Relaxed surfaces of TiO2 (Pbca)

Miller indices refer to the conventional cell with roughly a = 9.5 Å, b = 4.9 Å, c = 5.0 Å. A slab's termination, or an adsorbate's site, needn't be the most stable one. Unless it was free, the lattice is the bulk crystal's, which may come from another functional.

A (010) slab (48 O and 24 Ti atoms), relaxed in r2SCAN:
72
Lattice="4.9905 0 0 0 9.4865 0 0 0 29.2234" pbc="T T F"
O 4.943 2.035 7.435
O 2.396 3.112 7.434
O 2.585 6.779 7.435
O 0.142 7.855 7.434
O 2.661 0.106 7.93
O 4.867 4.85 7.93
Ti 3.318 1.777 8.193
Ti 4.211 6.52 8.193
Ti 0.829 3.351 8.341
Ti 1.709 8.094 8.341
O 1.963 2.108 9.749
O 0.576 6.851 9.749
O 4.436 2.654 9.761
O 3.093 7.397 9.761
O 1.865 4.611 9.92
O 0.673 9.354 9.92
Ti 3.105 3.498 10.792
Ti 4.424 8.242 10.792
Ti 0.722 1.396 11.061
Ti 1.817 6.139 11.061
O 3.98 0.428 11.539
O 3.549 5.171 11.539
O 2.043 2.746 12.15
O 0.496 7.489 12.15
O 4.558 2.622 12.261
O 2.971 7.366 12.261
O 1.58 0.378 12.517
O 0.958 5.121 12.517
Ti 3.257 1.377 13.143
Ti 4.272 6.121 13.143
Ti 0.76 3.503 13.573
Ti 1.778 8.246 13.573
O 4.109 4.521 14.109
O 3.42 9.264 14.109
O 2.008 2.2 14.511
O 0.53 6.943 14.511
O 4.503 2.2 14.672
O 3.026 6.943 14.672
O 1.613 4.521 15.073
O 0.925 9.264 15.073
Ti 3.255 3.503 15.609
Ti 4.273 8.246 15.609
Ti 0.761 1.377 16.039
Ti 1.777 6.121 16.039
O 4.075 0.378 16.665
O 3.453 5.121 16.665
O 2.062 2.622 16.921
O 0.476 7.366 16.921
O 4.538 2.746 17.032
O 2.991 7.489 17.032
O 1.485 0.428 17.643
O 1.054 5.171 17.643
Ti 3.217 1.396 18.121
Ti 4.312 6.139 18.121
Ti 0.61 3.498 18.39
Ti 1.928 8.242 18.39
O 4.361 4.611 19.262
O 3.168 9.354 19.262
O 4.458 2.108 19.433
O 1.941 2.654 19.421
O 3.071 6.851 19.433
O 0.598 7.397 19.421
Ti 3.324 3.351 20.842
Ti 4.204 8.094 20.842
Ti 0.823 1.777 20.989
Ti 1.716 6.52 20.989
O 0.166 0.106 21.252
O 2.372 4.85 21.252
O 2.448 2.035 21.747
O 4.891 3.112 21.748
O 0.09 6.779 21.747
O 2.638 7.855 21.748

A (010) slab (48 O and 24 Ti atoms), relaxed in r2SCAN:
72
Lattice="4.9905 0 0 0 9.4865 0 0 0 31.2089" pbc="T T F"
O 3.922 0.475 7.509
Ti 0.545 1.169 7.59
O 1.867 2.461 8.297
O 4.517 2.531 8.437
O 1.403 9.361 8.476
Ti 3.189 1.387 9.21
Ti 0.699 3.254 9.869
Ti 1.721 8.239 10.016
O 3.39 9.236 10.153
O 4.263 4.352 10.291
O 0.505 6.938 10.678
O 4.533 2.035 10.799
O 2.048 2.078 10.753
O 2.927 7.019 10.834
O 1.725 4.503 10.938
O 0.876 9.271 11.18
Ti 3.307 3.535 11.604
Ti 4.237 8.136 11.71
Ti 1.708 6.09 12.117
Ti 0.76 1.375 12.306
O 3.335 5.077 12.722
O 4.109 0.304 12.767
O 0.436 7.395 13.13
O 2.015 2.667 13.182
O 4.519 2.655 13.193
O 2.943 7.384 13.212
O 0.834 5.055 13.51
O 1.626 0.314 13.599
Ti 3.255 1.344 14.14
Ti 4.206 6.061 14.129
Ti 0.779 3.462 14.627
Ti 1.729 8.159 14.644
O 4.134 4.457 15.186
O 3.337 9.206 15.223
O 2.038 2.118 15.596
O 4.531 2.125 15.626
O 0.459 6.869 15.583
O 2.953 6.861 15.613
O 1.654 4.463 15.986
O 0.856 9.201 16.022
Ti 3.261 3.416 16.565
Ti 4.212 8.206 16.582
Ti 0.784 1.318 17.08
Ti 1.735 6.087 17.069
O 3.364 5.057 17.61
O 4.157 0.312 17.699
O 2.048 2.641 17.997
O 0.471 7.398 18.016
O 2.975 7.41 18.027
O 4.555 2.652 18.079
O 0.881 5.047 18.442
O 1.655 0.334 18.487
Ti 4.231 6.118 18.903
Ti 3.283 1.346 19.092
Ti 0.753 3.393 19.499
Ti 1.684 8.278 19.605
O 4.115 4.528 20.029
O 3.266 9.246 20.27
O 2.063 2.276 20.375
O 0.458 6.779 20.41
O 4.485 2.194 20.531
O 2.943 6.821 20.456
O 0.728 9.095 20.918
O 1.601 4.493 21.056
Ti 3.269 3.496 21.193
Ti 4.291 7.997 21.34
Ti 1.801 6.13 21.999
O 3.587 4.618 22.732
O 0.473 7.274 22.772
O 3.124 7.204 22.912
Ti 4.446 5.912 23.619
O 1.068 5.219 23.7

A (111) slab (64 O and 32 Ti atoms), relaxed in r2SCAN:
96
Lattice="6.9654 0 0 3.39 10.1052 0 0 0 27.3483" pbc="T T F"
O 4.688 5.381 7.295
O 8.587 5.437 7.342
O 5.467 2.511 7.389
O 7.052 8.067 7.516
Ti 3.127 6.386 7.935
Ti 6.212 6.561 8.083
Ti 4.837 3.758 8.429
O 0.719 0.098 8.468
O 4.14 0.48 8.458
O 0.816 2.397 8.456
O 3.097 2.973 8.565
O 4.717 7.462 8.591
O 9.392 8.003 8.624
Ti 6.078 1.263 8.701
Ti 1.496 4.109 8.698
O 6.545 4.767 8.919
Ti 2.295 1.165 8.998
Ti 7.689 8.783 9.102
O 3.008 5.347 9.369
O 7.052 6.986 9.73
Ti 3.953 8.789 9.835
O 5.483 2.508 9.888
O 5.912 9.435 9.977
O 9.291 9.893 10.141
O 8.282 4.175 10.633
O 2.029 1.607 10.755
O 4.915 4.696 10.889
Ti 6.703 5.478 10.947
O 3.642 7.221 11.017
Ti 2.967 5.431 11.347
Ti 5.096 2.981 11.84
O 7.635 8.941 11.776
O 4.191 9.443 11.773
Ti 2.727 0.075 11.907
O 4.292 1.208 11.899
O 8.328 6.224 11.944
O 6.651 1.743 12.064
O 5.985 6.814 12.12
Ti 1.252 2.8 12.189
Ti 9.204 10.075 12.214
O 3.147 3.63 12.29
O 6.677 4.114 12.466
Ti 4.38 7.641 12.795
O 3.728 5.849 13.064
Ti 7.535 7.532 13.132
O 1.996 1.313 13.242
O 9.476 8.321 13.261
O 5.916 8.789 13.488
O 4.996 3.025 13.86
O 5.526 0.396 14.107
O 1.436 3.493 14.088
Ti 3.377 4.282 14.216
O 7.184 5.965 14.284
Ti 6.532 4.173 14.554
O 4.235 7.7 14.882
Ti 1.708 1.739 15.135
O 7.765 8.184 15.059
O 4.927 5 15.228
Ti 9.66 9.014 15.159
O 4.261 10.071 15.284
O 3.23 0.501 15.449
Ti 4.795 1.634 15.441
O 2.583 5.59 15.405
Ti 5.816 8.834 15.508
O 6.721 2.371 15.575
O 3.277 2.873 15.572
Ti 7.945 6.383 16.002
O 7.27 4.593 16.332
Ti 4.209 6.336 16.401
O 5.997 7.118 16.46
O 5.493 0.102 16.593
O 2.63 7.639 16.715
O 1.62 1.922 17.207
O 5 2.38 17.372
Ti 6.959 3.026 17.513
O 5.429 9.307 17.46
O 3.86 4.828 17.619
O 7.903 6.467 17.98
Ti 3.223 3.031 18.246
Ti 5.227 0.544 18.35
O 4.367 7.047 18.429
Ti 1.444 0.446 18.647
O 1.52 3.811 18.725
Ti 9.416 7.705 18.65
O 6.195 4.352 18.758
O 7.815 8.841 18.784
O 3.381 1.229 18.89
O 6.803 1.611 18.88
Ti 6.074 8.057 18.919
O 10.096 9.417 18.892
Ti 4.7 5.253 19.265
Ti 7.785 5.429 19.413
O 3.86 3.747 19.832
O 2.325 6.377 20.006
O 5.445 9.303 19.959
O 6.224 6.433 20.054

A (211) slab (64 O and 32 Ti atoms), relaxed in r2SCAN:
96
Lattice="6.9654 0 0 -0.1855 11.7677 0 0 0 25.5579" pbc="T T F"
O 1.786 3.049 7.207
O 2.077 9.983 7.409
O 3.999 0.359 7.523
O 0.398 0.545 7.698
O 6.691 8.667 7.796
O 1.139 5.926 7.853
Ti 2.447 1.613 8.147
O 6.32 3.171 8.166
O 4.866 6.026 8.153
Ti 5.569 1.216 8.318
Ti 0.533 10.499 8.254
O 4.056 2.583 8.353
Ti 1.067 4.073 8.507
Ti 3.491 10.471 8.528
Ti 6.543 7.083 8.55
O 5.509 10.903 8.82
Ti 4.911 4.289 8.896
Ti 2.668 6.75 8.963
O 3.526 8.499 9.009
O 2.096 11.556 9.238
O 2.844 4.814 9.33
O 1.606 2.412 9.601
O 1.141 7.464 9.736
O 6.538 5.04 9.767
O 5.42 1.198 10.147
O 5.739 7.801 10.185
O 0.445 10.056 10.197
O 3.882 10.433 10.576
O 4.663 3.76 10.747
O 3.377 6.702 10.725
Ti 5.839 11.182 10.801
Ti 4.168 8.483 10.945
Ti 1.985 11.035 11.21
O 0.643 0.443 11.294
Ti 0.344 8.242 11.345
O 3.026 1.042 11.412
O 1.368 4.145 11.36
Ti 3.103 4.918 11.471
Ti 1.509 2.234 11.606
O 2.193 9.038 11.636
Ti 6.361 4.719 11.659
Ti 4.641 2.008 11.905
O 0.136 6.508 11.968
O 5.783 9.432 11.954
O 6.513 2.753 12.138
O 5.253 0.238 12.435
O 4.749 5.358 12.523
O 3.151 3.124 12.598
O 2.402 5.817 13.035
O 4 8.051 12.96
O 1.898 10.938 13.123
O 0.638 8.423 13.42
O 1.368 1.743 13.604
O 0.049 4.667 13.59
Ti 2.509 9.168 13.652
O 4.958 2.138 13.922
Ti 0.79 6.457 13.899
Ti 5.642 8.941 13.951
Ti 4.048 6.257 14.087
O 4.125 10.133 14.146
Ti 6.807 2.933 14.213
O 5.783 7.03 14.198
Ti 5.166 0.14 14.348
O 6.508 10.733 14.264
Ti 2.983 2.692 14.613
O 3.774 4.473 14.833
O 2.488 7.415 14.811
Ti 1.126 11.761 14.757
O 3.269 0.742 14.982
O 6.706 1.12 15.361
O 1.411 3.375 15.373
O 1.731 9.977 15.411
O 6.01 3.711 15.822
O 0.613 6.135 15.791
O 5.545 8.763 15.957
O 4.307 6.361 16.228
O 4.87 11.387 16.32
O 3.625 2.677 16.549
Ti 4.483 4.426 16.595
O 1.642 0.272 16.738
Ti 2.24 6.886 16.662
Ti 3.66 0.705 17.03
Ti 0.608 4.092 17.008
Ti 6.084 7.102 17.051
O 3.095 8.592 17.205
Ti 1.582 9.959 17.24
Ti 6.618 0.676 17.304
O 2.285 5.149 17.404
O 0.831 8.005 17.392
Ti 4.704 9.562 17.411
O 6.012 5.25 17.705
O 0.46 2.509 17.762
O 6.753 10.63 17.86
O 3.152 10.817 18.035
O 5.074 1.192 18.149
O 5.365 8.126 18.351

A (001) slab (48 O and 24 Ti atoms), relaxed in r2SCAN:
72
Lattice="4.8593 0 0 0 9.4865 0 0 0 28.8603" pbc="T T F"
O 1.282 1.766 6.616
O 3.711 2.978 6.616
Ti 4.492 1.431 7.214
Ti 2.062 3.313 7.214
O 1.243 4.911 7.152
O 3.672 9.319 7.152
O 3.747 6.507 7.574
O 1.317 7.723 7.574
Ti 0.494 6.192 8.229
Ti 2.924 8.038 8.229
O 4.547 1.806 9.021
O 2.118 2.937 9.021
O 4.72 4.911 9.628
O 2.291 9.318 9.628
O 1.524 6.819 10.054
O 3.954 7.411 10.054
Ti 3.037 1.385 10.164
Ti 0.608 3.358 10.164
O 1.669 2.056 11.322
O 4.098 2.687 11.322
Ti 0.313 6.16 11.266
Ti 2.743 8.07 11.266
O 3.785 0.285 11.498
O 1.355 4.458 11.498
O 3.766 5.033 12.311
O 1.337 9.197 12.311
Ti 0.254 1.252 12.532
Ti 2.683 3.491 12.532
O 1.736 6.842 12.575
O 4.166 7.388 12.575
O 1.704 2.131 13.783
O 4.133 2.612 13.783
Ti 3.188 6.076 13.849
Ti 0.759 8.154 13.849
O 4.525 0.253 14.042
O 2.096 4.49 14.042
O 4.525 4.997 14.818
O 2.096 9.233 14.818
Ti 3.188 1.333 15.011
Ti 0.759 3.41 15.011
O 1.704 6.874 15.077
O 4.133 7.356 15.077
O 1.736 2.098 16.285
O 4.166 2.645 16.285
Ti 0.254 5.996 16.328
Ti 2.683 8.234 16.328
O 3.766 0.29 16.549
O 1.337 4.454 16.549
O 3.785 5.029 17.362
O 1.355 9.201 17.362
O 1.669 6.8 17.538
O 4.098 7.43 17.538
Ti 0.313 1.417 17.595
Ti 2.743 3.326 17.595
Ti 3.037 6.128 18.696
Ti 0.608 8.102 18.696
O 1.524 2.076 18.807
O 3.954 2.667 18.807
O 4.72 0.168 19.232
O 2.291 4.575 19.232
O 4.547 6.55 19.839
O 2.118 7.68 19.839
Ti 0.494 1.449 20.631
Ti 2.924 3.295 20.631
O 3.747 1.764 21.286
O 1.317 2.979 21.286
Ti 4.492 6.174 21.646
Ti 2.062 8.056 21.646
O 1.243 0.168 21.709
O 3.672 4.575 21.709
O 1.282 6.509 22.244
O 3.711 7.721 22.244
